Relaxed surfaces of TiW7 (P4/mmm)

Miller indices refer to the conventional cell with roughly a = 4.5 Å, c = 6.4 Å. A slab's termination, or an adsorbate's site, needn't be the most stable one. Unless it was free, the lattice is the bulk crystal's, which may come from another functional.

A (100) slab (2 Ti and 14 W atoms), relaxed in RPBE with the first 8 atoms held:
16
Lattice="4.5166 0 0 0 6.3818 0 0 0 21.5148" pbc="T T F"
Ti 0 0 6.093
W 2.258 1.629 6.205
W 0 3.191 6.235
W 2.258 4.752 6.205
W 2.258 0 8.378
W 0 1.599 8.378
W 2.258 3.191 8.378
W 0 4.782 8.378
Ti 0 0 10.64
W 2.258 1.602 10.651
W 0 3.191 10.655
W 2.258 4.78 10.651
W 2.258 0 12.801
W 2.258 3.191 12.83
W 0 1.602 12.854
W 0 4.78 12.854

A (100) slab with N added as an adsorbate (1 N, 4 Ti and 28 W atoms), relaxed in RPBE with the first 16 atoms held:
33
Lattice="4.5166 6.3818 0 -4.5166 6.3818 0 0 0 21.5148" pbc="T T F"
W 0 1.603 6.173
W -2.258 3.191 6.199
W 2.258 3.191 6.199
W 0 4.778 6.173
W -2.258 6.382 6.224
W 2.258 6.382 6.224
W 0 7.985 6.173
W 0 11.16 6.173
Ti 0 0 8.378
W 0 3.191 8.378
W -2.258 4.782 8.378
W 2.258 4.782 8.378
Ti 0 6.382 8.378
W -2.258 7.981 8.378
W 2.258 7.981 8.378
W 0 9.573 8.378
W 2.258 3.222 10.616
W -2.258 6.382 10.649
W 2.258 9.541 10.616
W 0.017 1.592 10.66
W -0.017 4.79 10.66
W 2.258 6.382 10.693
W -0.017 7.974 10.66
W 0.017 11.172 10.66
W 0 3.191 12.79
W 2.259 4.751 12.816
W 2.259 8.013 12.816
W 0 9.573 12.79
W -2.258 4.753 12.884
W -2.258 8.01 12.884
Ti -4.484 6.382 13.012
Ti -0.033 6.382 13.012
N -2.258 6.382 13.964

A (100) slab with O added as an adsorbate (1 O, 4 Ti and 28 W atoms), relaxed in RPBE with the first 16 atoms held:
33
Lattice="4.5166 6.3818 0 -4.5166 6.3818 0 0 0 21.5148" pbc="T T F"
W 0 1.603 6.173
W -2.258 3.191 6.199
W 2.258 3.191 6.199
W 0 4.778 6.173
W -2.258 6.382 6.224
W 2.258 6.382 6.224
W 0 7.985 6.173
W 0 11.16 6.173
Ti 0 0 8.378
W 0 3.191 8.378
W -2.258 4.782 8.378
W 2.258 4.782 8.378
Ti 0 6.382 8.378
W -2.258 7.981 8.378
W 2.258 7.981 8.378
W 0 9.573 8.378
W 2.258 3.205 10.627
W 2.258 9.558 10.627
W 0.009 1.59 10.652
W -0.013 4.792 10.657
W -2.26 6.382 10.662
W 2.261 6.382 10.682
W -0.013 7.971 10.657
W 0.009 11.174 10.652
W -0.004 3.19 12.783
W 2.261 4.747 12.813
W 2.261 8.017 12.813
W -0.004 9.574 12.783
W -2.267 4.741 12.876
W -2.267 8.022 12.876
Ti -4.507 6.382 12.995
Ti 0.014 6.382 12.964
O -2.54 6.382 14.043

A (112) slab (4 Ti and 28 W atoms), relaxed in RPBE:
32
Lattice="6.3874 0 0 0 9.0292 0 0 0 21.5176" pbc="T T F"
Ti 0 4.512 7.318
W 1.604 2.219 7.433
W 4.784 2.219 7.433
W 1.623 6.793 7.445
W 4.764 6.793 7.445
W 3.194 0.013 7.488
W 3.194 4.485 7.478
W 0 9.02 7.451
Ti 3.194 2.245 9.644
W 0 2.269 9.607
W 1.597 4.507 9.617
W 4.791 4.507 9.617
W 0 6.746 9.612
W 3.194 6.766 9.631
W 1.591 9.021 9.636
W 4.797 9.021 9.636
W 1.603 2.252 11.882
W 4.784 2.252 11.882
W 0 4.507 11.887
W 3.194 4.527 11.905
W 1.597 6.766 11.901
W 4.79 6.766 11.901
Ti 0 9.028 11.874
W 3.194 9.003 11.911
W 0 2.231 14.03
W 0 6.788 14.04
W 1.59 0.024 14.085
W 4.797 0.024 14.085
W 3.194 2.253 14.066
W 1.571 4.48 14.072
W 4.817 4.48 14.072
Ti 3.194 6.761 14.2

A (112) slab with N added as an adsorbate (1 N, 4 Ti and 28 W atoms), relaxed in RPBE with the first 16 atoms held:
33
Lattice="6.3874 0 0 0 9.0292 0 0 0 21.5176" pbc="T T F"
Ti 0 4.512 6.068
W 3.194 0.013 6.238
W 1.604 2.219 6.183
W 4.784 2.219 6.183
W 3.194 4.485 6.228
W 1.623 6.793 6.195
W 4.764 6.793 6.195
W 0 9.02 6.201
Ti 3.194 2.245 8.394
W 0 2.269 8.357
W 1.597 4.507 8.367
W 4.791 4.507 8.367
W 0 6.746 8.362
W 3.194 6.766 8.381
W 1.591 9.021 8.386
W 4.797 9.021 8.386
W 0 4.513 10.641
Ti 0 9.02 10.58
W 1.603 2.255 10.652
W 4.784 2.255 10.652
W 3.194 4.522 10.669
W 1.597 6.759 10.667
W 4.79 6.759 10.667
W 3.194 9.001 10.652
W 0 2.244 12.769
W 0 6.765 12.804
W 1.589 0.003 12.863
W 4.798 0.003 12.863
W 3.194 2.296 12.871
W 1.591 4.482 12.852
W 4.797 4.482 12.852
Ti 3.194 6.717 13.01
N 3.194 0.179 13.978

A (112) slab with O added as an adsorbate (1 O, 4 Ti and 28 W atoms), relaxed in RPBE with the first 16 atoms held:
33
Lattice="6.3874 0 0 0 9.0292 0 0 0 21.5176" pbc="T T F"
Ti 0 4.512 6.068
W 3.194 0.013 6.238
W 1.604 2.219 6.183
W 4.784 2.219 6.183
W 3.194 4.485 6.228
W 1.623 6.793 6.195
W 4.764 6.793 6.195
W 0 9.02 6.201
Ti 3.194 2.245 8.394
W 0 2.269 8.357
W 1.597 4.507 8.367
W 4.791 4.507 8.367
W 0 6.746 8.362
W 3.194 6.766 8.381
W 1.591 9.021 8.386
W 4.797 9.021 8.386
W 1.599 2.248 10.649
W 4.788 2.248 10.649
W 0 4.502 10.633
Ti 0 9.026 10.609
W 3.194 4.532 10.658
W 1.599 6.76 10.653
W 4.788 6.76 10.653
W 3.194 9.005 10.676
W 0 2.221 12.791
W 3.194 2.368 12.805
W 1.558 4.478 12.84
W 4.829 4.478 12.84
W 0 6.784 12.759
W 1.596 9.023 12.888
W 4.791 9.023 12.888
Ti 3.194 6.704 13.015
O 3.194 8.447 14.054

A (112) slab with O added as an adsorbate (1 O, 4 Ti and 28 W atoms), relaxed in RPBE with the first 16 atoms held:
33
Lattice="6.3874 0 0 0 9.0292 0 0 0 21.5176" pbc="T T F"
Ti 0 4.512 6.068
W 3.194 0.013 6.238
W 1.604 2.219 6.183
W 4.784 2.219 6.183
W 3.194 4.485 6.228
W 1.623 6.793 6.195
W 4.764 6.793 6.195
W 0 9.02 6.201
Ti 3.194 2.245 8.394
W 0 2.269 8.357
W 1.597 4.507 8.367
W 4.791 4.507 8.367
W 0 6.746 8.362
W 3.194 6.766 8.381
W 1.591 9.021 8.386
W 4.797 9.021 8.386
W 1.605 2.25 10.641
W 4.782 2.25 10.641
W 0 4.513 10.642
Ti 0 9.02 10.601
W 3.194 4.52 10.656
W 1.597 6.764 10.663
W 4.79 6.764 10.663
W 3.194 9.003 10.676
W 0 2.221 12.756
W 1.574 4.476 12.836
W 4.813 4.476 12.836
W 0 6.799 12.804
W 1.579 0.013 12.877
W 4.808 0.013 12.877
W 3.194 2.301 12.854
Ti 3.194 6.672 12.964
O 3.194 0.479 14.063

A (213) slab (8 Ti and 56 W atoms), relaxed in r2SCAN with the first 24 atoms held:
64
Lattice="8.947 0 0 2.2372 9.7506 0 0 0 25.9914" pbc="T T F"
W 2.235 4.619 10.999
W 6.709 4.619 10.999
W 4.475 6.158 11.364
W 8.943 6.159 11.358
Ti 2.235 7.698 11.724
W 6.709 7.698 11.724
W 4.475 9.237 12.09
W 8.943 9.239 12.084
W 4.472 1.027 12.45
W 8.945 1.027 12.45
W 2.238 2.566 12.816
W 6.705 2.567 12.81
W 4.472 4.106 13.176
Ti 8.945 4.106 13.176
W 2.238 5.645 13.542
W 6.705 5.646 13.535
W 4.472 7.185 13.901
W 8.945 7.185 13.901
W 2.238 8.724 14.267
W 6.705 8.725 14.261
W 2.235 0.514 14.627
Ti 6.708 0.514 14.627
W 4.468 2.054 14.987
W 8.948 2.053 14.993
Ti 6.675 8.821 7.493
W 2.265 8.861 7.614
W 2.206 0.594 7.875
W 6.74 0.592 7.876
W 4.454 2.067 8.214
W 8.96 2.092 8.23
W 2.202 3.616 8.517
W 6.737 3.592 8.52
Ti 4.471 5.153 8.744
W 8.942 5.139 8.865
W 2.21 6.661 9.201
W 6.732 6.662 9.231
W 4.482 8.178 9.51
W 8.934 8.197 9.503
W 4.469 0.004 9.914
W 8.945 0.001 9.933
Ti 2.233 1.537 10.287
W 6.707 1.545 10.279
W 4.47 3.101 10.636
W 8.947 3.093 10.642
W 2.247 3.58 15.357
W 6.698 3.572 15.356
W 4.472 5.12 15.723
W 8.945 5.124 15.714
Ti 6.706 6.669 16.047
W 2.239 6.662 16.062
W 4.482 8.24 16.533
W 8.936 8.244 16.536
W 4.481 0.028 16.757
W 8.94 0.01 16.76
W 2.208 1.515 17.115
W 6.739 1.536 17.133
W 8.95 3.06 17.463
Ti 4.472 3.031 17.569
W 2.21 4.597 17.812
W 6.735 4.592 17.815
W 4.484 6.073 18.118
W 8.933 6.089 18.1
W 2.244 7.562 18.377
W 6.696 7.56 18.362

A (212) slab (7 Ti and 49 W atoms), relaxed in r2SCAN with the first 24 atoms held:
56
Lattice="7.7481 0 0 -2.5833 9.6647 0 0 0 25.7356" pbc="T T F"
W 1.287 0.344 10.752
Ti 2.581 2.761 10.754
W 3.876 5.178 10.757
W 5.164 7.593 10.754
W 6.455 0.69 11.6
W -0.005 3.105 11.597
W 1.29 5.522 11.6
W 2.585 7.939 11.602
W 3.876 1.036 12.447
W 5.164 3.451 12.445
W -1.297 5.867 12.443
Ti -0.002 8.284 12.445
W 1.29 1.38 13.291
W 2.585 3.797 13.293
W 3.872 6.213 13.291
W 5.16 8.628 13.288
W 6.451 1.724 14.134
Ti -0.002 4.142 14.136
W 1.293 6.559 14.138
W 2.58 8.974 14.136
W 3.872 2.071 14.981
W 5.16 4.486 14.979
W -1.294 6.903 14.981
W 0.001 9.32 14.984
Ti 5.196 1.49 7.44
W 6.495 3.931 7.567
W -0.017 6.33 7.585
W 1.207 8.736 7.561
W 2.576 1.767 8.257
W 3.909 4.154 8.317
W 5.23 6.619 8.273
W -1.283 9.047 8.279
W 1.305 4.44 9.019
Ti 2.598 6.852 8.995
W 3.88 9.289 9.033
W -0.004 2.05 9.057
W 3.887 0.016 9.907
W 5.172 2.418 9.911
W -1.276 4.832 9.923
W 0.01 7.253 9.921
Ti 7.73 0.01 15.815
W 1.283 2.418 15.823
W 2.587 4.835 15.825
W 3.87 7.241 15.833
W 5.158 0.367 16.723
W 6.437 2.799 16.671
W 0.005 5.212 16.703
W 1.285 7.615 16.702
W 2.544 0.632 17.411
W 3.828 3.027 17.446
W -1.296 7.911 17.453
Ti 5.174 5.451 17.57
W -0.002 0.961 18.168
W 1.273 3.336 18.179
W 2.535 5.778 18.185
W 3.892 8.165 18.166

A (214) slab (9 Ti and 63 W atoms), relaxed in r2SCAN with the first 32 atoms held:
72
Lattice="10.004 0 0 4.0016 10.2014 0 0 0 25.2929" pbc="T T F"
W 5.002 0.001 10.475
W 6.002 2.555 10.472
W 7.003 5.102 10.475
W 8.003 7.65 10.479
Ti 8.003 0.786 11.096
W 9.004 3.339 11.092
W 10.004 5.887 11.096
W 11.004 8.435 11.099
W 1 1.571 11.716
W 2.001 4.124 11.712
W 3.001 6.672 11.716
W 4.002 9.219 11.719
Ti 4.002 2.356 12.336
W 5.002 4.909 12.333
W 6.002 7.457 12.336
W 7.003 10.004 12.34
W 6.002 0.588 12.96
W 7.003 3.141 12.957
W 8.003 5.694 12.953
W 9.004 8.242 12.957
W 9.004 1.373 13.58
Ti 10.004 3.926 13.577
W 11.004 6.479 13.573
W 12.005 9.026 13.577
W 2.001 2.157 14.201
W 3.001 4.711 14.197
W 4.002 7.264 14.194
W 5.002 9.811 14.197
W 4.002 0.395 14.818
W 5.002 2.942 14.821
Ti 6.002 5.495 14.818
W 7.003 8.048 14.814
Ti 4.069 6.371 7.451
W 2.114 1.197 7.595
W 3.083 3.718 7.564
W 5.095 8.905 7.589
W 5.034 2.002 8.074
W 6.035 4.536 8.062
W 6.999 7.118 8.105
W 8.03 9.674 8.063
W 7.002 0.248 8.65
Ti 10.027 7.866 8.554
W 7.993 2.77 8.703
W 8.984 5.298 8.665
W 9.967 0.997 9.197
W 10.969 3.541 9.204
W 11.979 6.063 9.224
W 12.965 8.639 9.235
W 3 1.764 9.875
W 4 4.334 9.857
W 5 6.874 9.87
Ti 5.985 9.42 9.883
W 7.008 1.172 15.424
W 8.009 3.732 15.432
W 9.004 6.29 15.426
W 10.006 8.823 15.438
W 10.033 1.961 16.068
W 11.044 4.501 16.115
Ti 12.064 7.048 16.13
W 13.046 9.627 16.102
W 1.982 0.201 16.619
W 2.998 2.722 16.623
W 4.027 5.244 16.646
W 5.015 7.82 16.588
W 4.993 0.978 17.216
W 5.972 3.505 17.187
W 6.969 6.028 17.228
Ti 7.943 8.606 17.329
W 7.912 1.735 17.735
W 8.883 4.279 17.742
W 9.87 6.804 17.741
W 10.881 9.358 17.73

A (223) slab (9 Ti and 63 W atoms), relaxed in r2SCAN with the first 28 atoms held:
72
Lattice="6.3271 0 0 3.1635 15.8158 0 0 0 25.8143" pbc="T T F"
W 1.582 7.278 10.852
W 4.745 7.278 10.852
W 3.164 5.06 11.166
Ti 6.327 5.06 11.166
W 1.582 2.843 11.48
W 4.745 2.843 11.48
W 3.164 0.632 11.799
W 6.327 0.632 11.799
W 4.745 14.237 12.118
W 7.909 14.237 12.118
Ti 3.164 12.019 12.431
W 6.327 12.019 12.431
W 4.745 9.801 12.745
W 7.909 9.801 12.745
W 3.164 7.591 13.064
W 6.327 7.591 13.064
W 1.582 5.38 13.383
W 4.745 5.38 13.383
Ti 3.164 3.162 13.697
W 6.327 3.162 13.697
W 1.582 0.944 14.01
W 4.745 0.944 14.01
W 3.164 14.549 14.329
W 6.327 14.549 14.329
W 4.745 12.339 14.648
W 7.909 12.339 14.648
W 3.164 10.121 14.962
Ti 6.327 10.121 14.962
Ti 3.164 15.763 7.437
W 6.327 15.586 7.571
W 4.726 13.582 7.747
W 7.928 13.582 7.747
W 3.164 11.379 8.084
W 6.327 11.417 8.125
W 4.763 9.198 8.378
W 7.891 9.198 8.378
Ti 3.164 6.954 8.602
W 6.327 6.974 8.731
W 1.576 4.73 8.996
W 4.751 4.73 8.996
W 3.164 2.59 9.262
W 6.327 2.595 9.325
W 1.579 0.339 9.558
W 4.748 0.339 9.558
W 3.164 13.93 9.913
Ti 6.327 13.913 9.943
W 4.741 11.696 10.224
W 7.913 11.696 10.224
W 3.164 9.475 10.528
W 6.327 9.489 10.541
W 1.586 7.914 15.29
W 4.741 7.914 15.29
W 3.164 5.716 15.594
W 6.327 5.7 15.589
W 1.583 3.486 15.893
W 4.744 3.486 15.893
W 3.164 1.242 16.222
Ti 6.327 1.229 16.238
W 4.749 14.817 16.562
W 7.905 14.817 16.562
W 3.164 12.638 16.802
W 6.327 12.624 16.767
W 4.747 10.454 17.131
W 7.908 10.454 17.131
W 6.327 8.246 17.393
Ti 3.164 8.248 17.538
W 1.547 5.965 17.742
W 4.78 5.965 17.742
W 6.327 3.743 18.028
W 3.164 3.794 18.046
W 1.65 1.712 18.268
W 4.677 1.712 18.268

A (114) slab (8 Ti and 56 W atoms), relaxed in r2SCAN:
64
Lattice="6.3271 0 0 0 14.1472 0 0 0 26.0485" pbc="T T F"
W 1.556 13.544 7.579
W 4.771 13.544 7.579
W 3.164 1.379 8.138
Ti 0 8.493 8.131
W 0 1.399 8.183
W 3.164 8.645 8.262
W 1.577 3.474 8.811
W 4.751 3.474 8.811
W 1.578 10.597 8.788
W 4.749 10.597 8.788
Ti 3.164 5.637 9.353
W 0 5.578 9.514
W 0 12.728 9.485
W 3.164 12.722 9.502
W 1.584 0.725 10.24
W 4.743 0.725 10.24
W 1.575 7.765 10.156
W 4.752 7.765 10.156
Ti 0 2.837 10.94
W 3.164 2.852 10.907
W 0 9.894 10.888
W 3.164 9.907 10.914
W 1.582 4.959 11.59
W 4.745 4.959 11.59
W 1.583 12.025 11.613
W 4.744 12.025 11.613
Ti 3.164 0.006 12.335
W 0 7.069 12.315
W 3.164 7.063 12.293
W 0 14.145 12.335
W 1.582 9.18 12.994
W 4.745 9.18 12.994
W 1.582 2.135 13.055
W 4.745 2.135 13.055
W 3.164 4.247 13.733
Ti 0 11.31 13.713
W 3.164 11.318 13.713
W 0 4.252 13.756
W 1.581 13.438 14.435
W 4.746 13.438 14.435
W 1.581 6.357 14.459
W 4.746 6.357 14.459
W 0 1.408 15.135
W 0 8.464 15.141
Ti 3.164 8.478 15.109
W 3.164 1.421 15.16
W 1.579 10.591 15.808
W 4.748 10.591 15.808
W 1.589 3.55 15.892
W 4.738 3.55 15.892
W 3.164 5.737 16.534
W 0 12.74 16.547
W 3.164 12.735 16.564
Ti 0 5.678 16.695
W 1.587 7.841 17.238
W 4.74 7.841 17.238
W 1.585 0.719 17.261
W 4.742 0.719 17.261
W 0 2.67 17.786
Ti 3.164 2.823 17.918
W 0 9.936 17.911
W 3.164 9.916 17.865
W 1.607 11.918 18.469
W 4.72 11.918 18.469

A (210) slab (6 Ti and 42 W atoms), relaxed in r2SCAN with the first 16 atoms held:
48
Lattice="6.3259 0 0 0 10.004 0 0 0 25.7444" pbc="T T F"
W 1.586 3.001 11.372
W 4.74 3.001 11.372
Ti 0 8.003 11.372
W 3.163 8.003 11.372
W 0 1 12.372
W 3.163 1 12.372
W 1.586 6.002 12.372
W 4.74 6.002 12.372
Ti 0 4.002 13.372
W 3.163 4.002 13.372
W 1.586 9.004 13.372
W 4.74 9.004 13.372
W 1.586 2.001 14.373
W 4.74 2.001 14.373
W 0 7.003 14.373
W 3.163 7.003 14.373
Ti 0 5.981 7.428
W 1.588 0.934 7.558
W 4.738 0.934 7.558
W 3.163 5.878 7.589
W 1.587 4.028 8.374
W 4.739 4.028 8.374
W 0 9.067 8.398
W 3.163 9.061 8.363
W 1.583 7.013 9.335
W 4.743 7.013 9.335
Ti 0 2.008 9.354
W 3.163 2.016 9.358
W 0 5.006 10.363
W 3.163 4.995 10.399
W 1.593 9.999 10.382
W 4.733 9.999 10.382
W 3.163 0.007 15.342
Ti 0 0.003 15.355
W 1.585 5.018 15.38
W 4.741 5.018 15.38
W 0 3.003 16.371
W 3.163 2.979 16.361
W 1.588 8.002 16.413
W 4.738 8.002 16.413
W 3.163 5.926 17.325
W 1.584 0.979 17.398
W 4.742 0.979 17.398
Ti 0 5.937 17.502
W 1.683 3.942 18.194
W 4.643 3.942 18.194
W 0 9.117 18.163
W 3.163 9.08 18.182
